Relaxed structures: amorphous Ti54Ta40Ba6 oxide

A learned potential made each cell by melting and quenching, and DFT then relaxed it at 0 K.

A cell of the glass, with its volume free (Ba2O66Ta12Ti17), relaxed in r2SCAN+rVV10:
97
Lattice="10.7138 0 0 0 10.7138 0 0 0 10.7138" pbc="T T T"
O 1.029 0.171 0.307
Ti 4.295 4.832 0.8
O 4.897 10.045 0.842
Ti 4.825 1.329 0.897
Ti 8.353 8.33 1.012
O 6.345 8.107 1.063
Ti 0.677 9.243 1.125
Ta 0.853 4.723 1.191
O 7.529 10.265 1.19
O 1.341 2.903 1.315
O 2.129 8.035 1.361
O 2.708 5.102 1.575
O 4.474 3.04 1.727
O 5.602 5.479 1.911
O 9.842 8.753 1.924
Ti 1.262 1.248 2.05
O 9.753 4.234 2.005
O 8.251 6.846 2.366
Ti 5.96 9.687 2.407
O 0.506 6.132 2.536
O 5.405 0.952 2.712
O 1.404 9.938 2.717
Ba 8.195 2.014 2.803
O 10.636 1.392 3.122
Ti 9.563 5.68 3.1
Ti 6.593 6.26 3.134
O 2.702 1.432 3.247
Ti 2.601 8.507 3.176
O 4.163 9.388 3.243
O 6.121 8.028 3.556
Ta 4.29 2.389 3.7
O 7.231 10.267 3.782
O 7.804 4.965 3.863
O 3.628 7.047 3.889
O 3.391 4.069 4.028
O 5.975 3.082 4.426
O 5.638 5.734 4.899
O 10.044 5.69 4.943
O 8.851 8.2 5.148
Ta 4.857 8.419 5.094
O 2.103 8.794 5.06
Ta 3.659 5.485 5.216
Ti 7.757 9.72 5.378
Ba 1.248 0.647 5.452
O 3.912 1.879 5.584
O 8.343 2.896 5.639
Ta 6.995 4.258 5.59
O 4.442 10.145 5.595
O 1.843 6.128 5.653
O 9.225 0.203 5.759
O 6.445 8.605 6.08
Ta 9.479 6.836 6.266
O 3.964 7.361 6.444
O 6.746 0.602 6.47
Ti 2.051 7.626 6.518
Ti 4.842 0.819 6.746
O 7.828 5.877 6.69
Ti 8.459 1.442 6.833
O 3.855 4.56 6.801
O 0.186 8.092 6.976
O 6.356 3.861 7.273
O 1.384 4.158 7.452
O 9.894 2.392 7.77
O 3.727 10.65 7.933
O 8.647 7.965 7.973
Ti 2.987 3.499 8.137
O 9.969 5.828 8.089
O 0.911 10.272 8.096
O 4.662 2.266 8.204
O 8.931 10.651 8.323
O 2.013 1.871 8.387
O 2.058 6.854 8.382
O 7.585 1.865 8.64
Ta 10.164 9.146 8.588
Ti 0.91 5.289 8.731
Ta 7.89 6.359 8.852
Ti 6.078 3.089 8.961
O 6.22 7.141 9.135
Ta 2.387 0.281 9.23
O 7.928 4.391 9.322
Ta 9.285 3.004 9.395
O 6.339 9.812 9.367
O 2.716 4.409 9.61
O 3.334 9.027 9.76
Ta 7.761 0.233 9.976
O 0.629 8.51 9.978
O 0.001 4.012 10.07
O 5.301 4.229 10.063
Ti 2.378 7.375 10.191
Ta 5.198 8.485 10.249
O 9.042 9.412 10.266
O 8.596 6.905 10.472
O 3.344 1.206 10.618
O 6.296 1.64 10.614
O 0.992 6.127 10.558
O 4.102 6.81 10.648
O 9.059 1.671 10.712

A cell of the glass, with its volume free (Ba2O66Ta12Ti17), relaxed in r2SCAN+rVV10:
97
Lattice="10.6343 0 0 0 10.6343 0 0 0 10.6343" pbc="T T T"
Ta 4.007 7.778 0.087
O 2.218 0.858 0.211
O 8.055 1.762 0.287
Ti 0.479 0.311 0.387
O 5.852 3.744 0.375
O 2.493 6.273 0.545
O 3.951 9.652 0.528
O 7.109 6.267 0.835
O 0.062 2.113 1.245
O 9.988 7.049 1.376
O 9.688 10.093 1.413
O 9.288 4.093 1.581
Ta 3.175 0.543 1.816
O 3.618 4.391 1.815
O 4.529 7.195 1.842
O 6.88 8.765 1.939
O 4.694 1.706 2.094
Ti 5.237 3.51 2.1
O 1.336 10.372 2.112
O 0.843 4.771 2.491
Ti 2.407 5.711 2.486
Ti 9.77 5.841 2.485
Ta 6.302 7.161 2.559
Ti 10.388 3.037 2.816
O 2.332 2.076 2.924
O 5.814 5.137 3.043
O 6.797 2.902 3.108
O 2.229 7.412 3.077
O 3.664 9.881 3.143
Ta 10.334 10.189 3.217
Ba 6.673 0.32 3.399
O 7.994 6.327 3.389
O 9.763 1.272 3.526
O 8.873 9.177 3.948
Ti 7.284 4.383 3.978
O 9.092 3.969 4.08
O 10.348 6.689 4.154
Ti 2.633 8.753 4.242
O 5.786 7.791 4.343
O 2.602 5.042 4.439
O 1.016 9.492 4.498
Ta 2.534 2.946 4.58
O 0.555 3.059 4.591
Ti 8.975 7.533 4.787
O 4.393 3.037 4.947
O 2.375 1.326 5.571
O 3.27 7.429 5.568
O 3.846 9.804 5.648
O 6.714 4.235 5.752
O 6.013 1.329 5.868
O 8.484 1.855 5.945
Ti 9.794 3.071 5.886
Ti 5.229 8.592 5.882
O 7.902 6.424 6.041
O 6.783 9.614 6.033
Ta 2.695 5.736 6.322
O 2.011 3.854 6.495
O 4.524 5.198 6.503
O 9.684 7.974 6.476
Ta 5.429 2.921 6.673
O 9.736 4.653 6.874
Ta 7.494 0.467 7.032
Ta 6.366 5.81 7.047
Ta 3.049 0.377 7.052
O 1.138 6.688 7.092
O 0.117 2.222 7.249
O 5.501 7.461 7.274
O 1.544 9.74 7.292
O 9.295 10.487 7.271
O 3.921 2.224 7.524
Ta 9.529 6.412 7.494
O 6.811 2.062 8.027
Ti 0.12 0.47 8.123
O 4.456 10.184 8.068
O 5.993 4.342 8.264
O 1.93 1.254 8.411
Ta 1.709 3.248 8.403
Ti 1.182 8.209 8.414
O 2.657 5.085 8.472
O 7.714 6.282 8.541
O 7.096 10.26 8.765
O 10.297 7.17 9.046
O 2.726 7.966 9.215
O 0.233 3.806 9.435
O 10.126 1.297 9.64
O 0.412 9.652 9.553
Ti 5.419 10.14 9.563
O 8.088 3.988 9.822
Ti 6.745 2.363 9.94
O 5.658 8.303 9.949
O 2.819 3.177 9.99
O 4.832 5.958 10.013
Ti 6.753 5.292 10.053
Ti 3.318 4.895 10.239
O 5.435 1.15 10.3
Ba 8.478 8.517 10.414
Ti 9.543 3.029 10.587

A cell of the glass, with its volume free (Ba2O71Ta14Ti17), relaxed in r2SCAN+rVV10:
104
Lattice="11.1695 0 0 0 11.1695 0 0 0 11.1695" pbc="T T T"
O 2.077 9.23 0.04
O 9.034 6.828 0.093
O 5.581 2.268 0.204
O 0.292 2.693 0.173
Ta 2.97 10.896 0.269
O 10.187 0.042 0.353
O 2.635 4.493 0.439
Ti 7.261 7.321 0.426
Ta 7.285 3.127 0.598
O 7.569 9.243 0.722
O 6.802 5.113 0.789
Ta 8.376 10.909 1.053
Ti 10.499 6.787 1.17
O 9.05 3.117 1.338
O 2.407 6.937 1.389
O 10.862 8.628 1.352
O 4.239 10.573 1.468
O 1.479 0.107 1.597
O 11.154 5.124 1.634
Ta 10.884 3.292 1.993
O 6.337 7.225 2.05
O 7.193 0.751 2.126
O 1.501 2.661 2.548
O 6.431 3.352 2.463
O 9.239 10.181 2.632
Ta 6.214 5.34 2.662
O 4.262 5.591 2.783
O 9.87 7.063 2.924
O 10.444 1.598 3.045
Ti 2.893 6.794 3.129
Ba 5.824 9.586 3.111
O 8.044 5.42 3.217
Ta 1.13 0.866 3.305
Ti 10.374 8.943 3.284
O 1.168 8.069 3.446
Ti 6.849 1.738 3.746
O 3.666 8.355 3.805
O 10.368 4.061 3.897
O 0.376 10.285 4.017
Ti 9.478 5.692 4.217
O 2.695 11.147 4.151
Ba 3.49 3.405 4.292
O 5.283 1.682 4.353
O 2.151 5.853 4.527
Ta 2.112 9.314 4.491
O 5.964 5.091 4.629
O 7.297 11.093 4.563
O 8.137 2.674 4.722
O 9.274 8.775 4.807
Ti 9.884 2.36 4.926
O 1.02 1.991 4.999
O 9.912 0.566 5.336
O 10.763 6.683 5.351
O 8.359 6.151 5.743
Ta 8.572 10.509 5.754
Ti 1.291 6.305 6.12
O 2.08 8.406 6.109
Ta 6.587 5.227 6.401
Ti 9.511 7.698 6.519
O 10.349 2.92 6.646
O 7.615 8.932 6.646
O 1.339 4.558 6.704
Ta 0.957 2.193 6.936
O 2.838 2.681 6.878
O 4.805 4.524 6.96
O 10.218 9.431 6.957
O 7.992 0.464 7.147
O 0.937 0.341 7.175
O 7.632 3.962 7.265
O 2.892 6.38 7.279
O 6.264 6.729 7.388
Ta 3.091 4.414 7.747
O 11.149 7.045 7.662
O 4.875 8.908 7.924
Ti 3.19 8.138 8.057
Ti 0.222 10.128 8.209
O 8.699 7.469 8.316
Ta 6.689 8.448 8.301
O 1.898 9.231 8.461
Ti 8.771 3.842 8.709
O 6.29 1.53 8.785
O 9.936 0.006 8.916
Ti 7.971 0.565 8.928
O 0.941 2.408 8.937
O 9.381 2.223 9.145
O 9.949 5.109 9.136
O 3.754 3.22 9.214
Ti 10.233 6.922 9.197
O 7.348 10.031 9.18
O 1.978 4.896 9.312
O 3.414 7.197 9.698
O 10.728 8.86 9.736
Ta 4.781 1.702 9.806
O 4.153 11.096 9.863
Ti 10.809 1.31 10.017
O 7.556 3.84 10.041
O 6.472 7.524 10.036
O 0.998 11.166 9.969
Ti 2.011 3.185 10.506
O 0.436 6.662 10.686
Ta 2.273 6.232 10.817
O 7.907 1.14 10.909
O 2.946 1.745 11.118
Ti 0.296 9.724 11.128

A cell of the glass, with its volume free (Ba2O66Ta12Ti17), relaxed in r2SCAN+rVV10:
97
Lattice="10.6658 0 0 0 10.6658 0 0 0 10.6658" pbc="T T T"
Ta 1.171 2.806 0.236
Ta 1.32 9.9 0.159
O 0.573 4.592 0.347
O 6.842 7.939 0.329
O 8.94 5.922 0.413
O 2.161 8.256 0.514
O 2.893 0.283 0.564
Ta 4.845 0.389 0.639
Ta 8.888 7.999 0.6
O 6.816 0.626 1.2
Ti 8.324 1.798 1.159
O 6.26 5.352 1.158
Ti 5.517 6.973 1.207
O 10.235 1.902 1.325
O 2.275 2.983 1.684
Ti 0.343 5.769 1.703
O 10.515 7.584 1.675
O 8.454 9.428 1.683
O 4.568 1.851 1.828
O 0.496 10.026 1.887
O 7.718 3.251 1.993
Ta 8.025 5.153 1.952
O 5.237 9.709 2.151
O 8.016 7.079 2.426
O 1.907 5.935 2.574
O 9.826 4.914 2.748
Ti 7.202 10.27 2.831
O 8.489 0.901 3
O 5.008 7.269 2.982
Ti 10.577 0.876 3.09
Ta 3.287 2.129 3.22
O 1.653 1.174 3.29
O 4.255 4.622 3.285
O 2.412 8.609 3.304
Ti 0.552 8.687 3.389
Ti 4.118 9.043 3.598
O 7.293 5.282 3.843
O 3.731 0.211 3.935
Ti 2.671 5.261 4.057
O 10.249 2.415 4.163
O 10.012 7.396 4.235
O 7.64 8.872 4.199
O 10.494 10.078 4.242
Ti 5.412 5.657 4.261
O 2.235 3.455 4.385
Ti 8.084 7.075 4.395
O 6.386 0.195 4.577
O 4.705 2.25 4.554
Ba 7.539 2.659 4.821
O 0.927 5.416 4.992
O 3.802 6.338 5.174
Ta 0.338 3.547 5.412
O 6.351 7.091 5.4
O 4.769 9.116 5.398
O 5.547 4.373 5.633
O 1.29 8.205 5.587
Ta 4.582 0.722 5.736
Ti 6.757 9.37 5.861
O 9.355 3.911 6.096
Ta 10.657 6.765 6.108
O 8.788 6.566 6.161
O 2.891 10.605 6.471
O 0.97 2.304 6.727
Ti 4.808 7.163 6.742
O 8.37 9.318 6.752
O 6.178 0.397 6.965
O 4.29 2.142 6.985
Ta 1.806 9.272 7.119
Ti 4.788 3.922 7.184
O 2.988 4.489 7.259
O 0.388 5.348 7.386
O 8.761 1.513 7.627
O 3.233 7.886 7.574
O 5.993 8.433 7.564
O 0.212 10.401 7.556
O 0.056 7.918 7.718
O 5.215 5.822 7.786
O 6.509 3.215 7.918
Ta 10.553 1.626 8.124
Ti 9.355 9.064 8.264
Ba 8.451 5.022 8.445
Ti 1.728 4.592 8.513
Ta 6.93 1.494 8.594
O 10.643 3.31 9
O 2.066 9.37 9.043
O 8.362 7.779 9.17
O 7.581 10.241 9.156
Ti 6.467 8.829 9.303
O 2.033 6.171 9.377
O 2.468 3.225 9.596
Ti 2.983 7.634 9.624
O 0.722 1.009 9.834
O 5.44 1.377 9.757
O 8.065 2.178 10.041
O 4.937 9.492 10.018
O 10.135 9.196 10.176
O 4.408 6.896 10.483

A cell of the glass, with its volume free (Ba2O66Ta12Ti17), relaxed in r2SCAN+rVV10:
97
Lattice="10.7367 0 0 0 10.7367 0 0 0 10.7367" pbc="T T T"
O 10.133 10.572 0.001
O 2.672 5.366 0.057
Ta 8.873 8.855 0.119
O 6.338 0.523 0.276
O 3.038 0.71 0.413
O 8.761 2.671 0.439
O 10.437 7.781 0.586
O 2.468 8.165 0.638
Ta 3.645 9.643 0.712
O 5.116 6.227 0.885
Ti 9.929 1.364 1.149
O 2.978 3.086 1.297
O 0.942 1.678 1.438
Ta 3.851 4.865 1.448
Ti 7.363 3.591 1.611
O 7.484 5.378 1.728
O 8.061 9.448 1.715
O 5.058 9.256 1.815
O 5.399 3.771 1.94
O 0.879 6.08 1.872
Ti 6.162 0.205 2.045
Ta 1.081 8.068 1.992
Ti 2.695 1.546 2.405
O 2.164 9.94 2.433
O 9.187 0.744 2.584
O 4.465 0.91 2.56
O 6.78 1.905 2.641
O 10.502 9.208 2.857
O 8.838 3.577 3.002
O 3.311 5.609 3.026
Ba 6.12 6.77 3.525
O 0.769 3.932 3.598
Ti 5.292 2.538 3.697
O 1.648 7.595 3.733
Ta 8.656 9.83 3.748
O 6.701 10.178 3.718
O 3.387 2.821 3.768
Ti 1.535 5.64 3.938
O 1.59 1.265 3.972
O 8.548 7.975 4.148
Ta 1.049 10.203 4.131
O 6.051 3.947 4.468
O 10.436 5.909 4.511
Ta 9.635 4.045 4.552
O 10.093 10.696 4.797
Ti 1.84 2.975 5.082
O 5.425 1.33 5.247
O 8.196 5.367 5.254
O 2.231 4.801 5.422
O 5.52 8.426 5.44
O 1.991 9.76 5.603
Ti 5.938 10.125 5.64
O 0.013 2.795 5.697
O 8.299 2.946 5.748
Ti 9.274 6.964 5.672
O 7.927 10.032 5.67
Ta 6.814 4.216 6.328
O 5.824 5.924 6.304
O 10.07 8.534 6.375
O 2.726 2.241 6.502
O 1.898 7.466 6.719
O 4.215 10.44 6.65
Ti 4.418 1.663 6.897
Ti 9.294 1.815 7.003
O 5.263 3.343 6.953
O 10.209 6.112 7.071
O 7.92 7.668 7.057
Ti 2.895 9.051 7.097
Ta 5.978 7.477 7.397
O 10.183 0.116 7.49
Ta 8.538 9.58 7.502
O 7.888 0.865 7.595
O 6.396 9.517 7.574
Ti 0.388 7.504 7.709
O 4.151 7.861 7.713
Ba 3.262 5.267 7.865
O 7.689 4.37 7.993
O 9.689 2.749 8.444
O 5.202 1.224 8.526
O 1.778 9.38 8.519
O 9.92 8.716 8.875
O 6.036 6.496 8.985
Ti 0.358 10.418 9.024
O 1.188 1.238 9.165
O 3.364 3.065 9.176
O 1.082 6.535 9.187
Ti 6.015 10.626 9.308
O 7.858 9.78 9.432
Ti 8.648 3.824 9.528
O 4.603 9.535 9.834
O 9.511 5.267 10.17
Ta 2.175 2.38 10.307
O 0.785 3.725 10.391
O 6.916 4.096 10.438
Ta 0.636 5.593 10.707
Ti 6.672 5.941 10.73
O 7.778 7.387 10.698

A cell of the glass, with its volume free (BaO70Ta14Ti17), relaxed in r2SCAN+rVV10:
102
Lattice="10.8565 0 0 0 10.8565 0 0 0 10.8565" pbc="T T T"
O 3.383 5.889 0.05
Ti 0.838 8.771 0.053
O 2.971 1.02 0.317
O 4.827 10.055 0.646
O 8.244 3.21 0.67
Ti 9.95 4.06 0.667
O 7.467 8.707 0.699
O 9.994 8.689 0.7
O 5.167 2.113 0.937
O 5.893 5.034 0.936
Ba 8.909 0.303 1.049
O 9.191 5.786 1.031
Ti 3.634 8.402 1.026
Ti 1.249 1.068 1.199
O 0.007 2.372 1.234
O 2.888 3.354 1.372
O 0.778 4.845 1.362
O 1.907 7.893 1.354
Ta 6.589 3.131 1.606
Ta 8.747 7.497 1.59
Ti 4.156 0.419 1.995
O 0.513 10.567 2.253
O 4.406 7.219 2.407
O 3.242 9.669 2.523
O 7.163 1.684 2.627
O 7.186 6.855 2.63
Ti 5.718 5.945 2.706
O 2.482 1.091 2.756
Ta 1.999 3.939 2.918
O 2.632 5.607 3.128
O 5.975 3.992 3.201
O 9.536 7.983 3.181
O 5.175 0.56 3.441
Ta 1.642 10.27 3.791
O 8.835 0.625 3.911
O 0.338 3.733 3.889
O 7.046 9.542 3.909
Ti 3.131 7.226 3.98
O 1.718 8.319 4.115
O 8.297 4.188 4.223
O 3.094 3.129 4.296
Ta 6.922 0.648 4.355
O 5.616 5.826 4.631
O 10.727 9.784 4.637
O 10.345 6.118 4.75
O 0.961 1.146 4.809
O 4.596 8.134 4.869
Ta 10.084 7.957 5.071
O 6.588 2.295 5.222
Ta 6.559 4.252 5.224
Ta 9.913 4.31 5.162
Ti 6.342 8.668 5.279
O 2.944 10.693 5.281
Ta 9.949 0.686 5.469
Ti 2.643 1.913 5.53
O 2.953 6.251 5.554
O 9.736 2.48 5.88
O 8.368 7.998 5.864
O 5.746 10.251 6.022
O 8.159 0.195 6.33
O 7.847 5.182 6.456
O 4.169 1.517 6.635
O 0.396 7.781 6.567
O 5.368 4.092 6.745
Ta 4.194 7.004 6.739
O 1.991 3.059 6.783
O 6.103 7.398 6.806
Ti 3.964 10.39 6.85
O 10.496 4.585 7.011
O 10.713 10.646 6.969
O 3.396 8.592 7.161
Ti 7.756 6.671 7.527
Ti 5.154 2.645 7.892
O 6.677 1.788 8.062
Ta 0.846 3.695 8.149
O 2.364 10.845 8.159
Ta 7.612 0.063 8.286
O 9.351 6.913 8.318
Ti 0.256 7.236 8.287
O 4.219 6.136 8.39
O 1.446 5.655 8.506
Ti 0.359 0.073 8.633
O 0.362 1.958 8.64
O 7.234 9.063 8.623
O 4.854 10.218 8.611
O 9.262 0.251 9.027
O 0.434 8.974 8.978
O 4.015 1.735 9.148
O 6.869 6.087 9.073
O 5.022 3.873 9.586
Ti 3.438 10.721 9.622
O 2.22 3.683 9.73
O 10.568 4.282 9.902
Ta 5.261 5.843 10
O 6.899 0.174 10.164
O 0.579 6.966 10.283
O 2.764 9.113 10.317
Ti 6.311 9.296 10.305
Ti 3.745 2.835 10.578
Ta 1.639 5.419 10.57
O 5.144 7.689 10.615
O 0.68 10.81 10.638
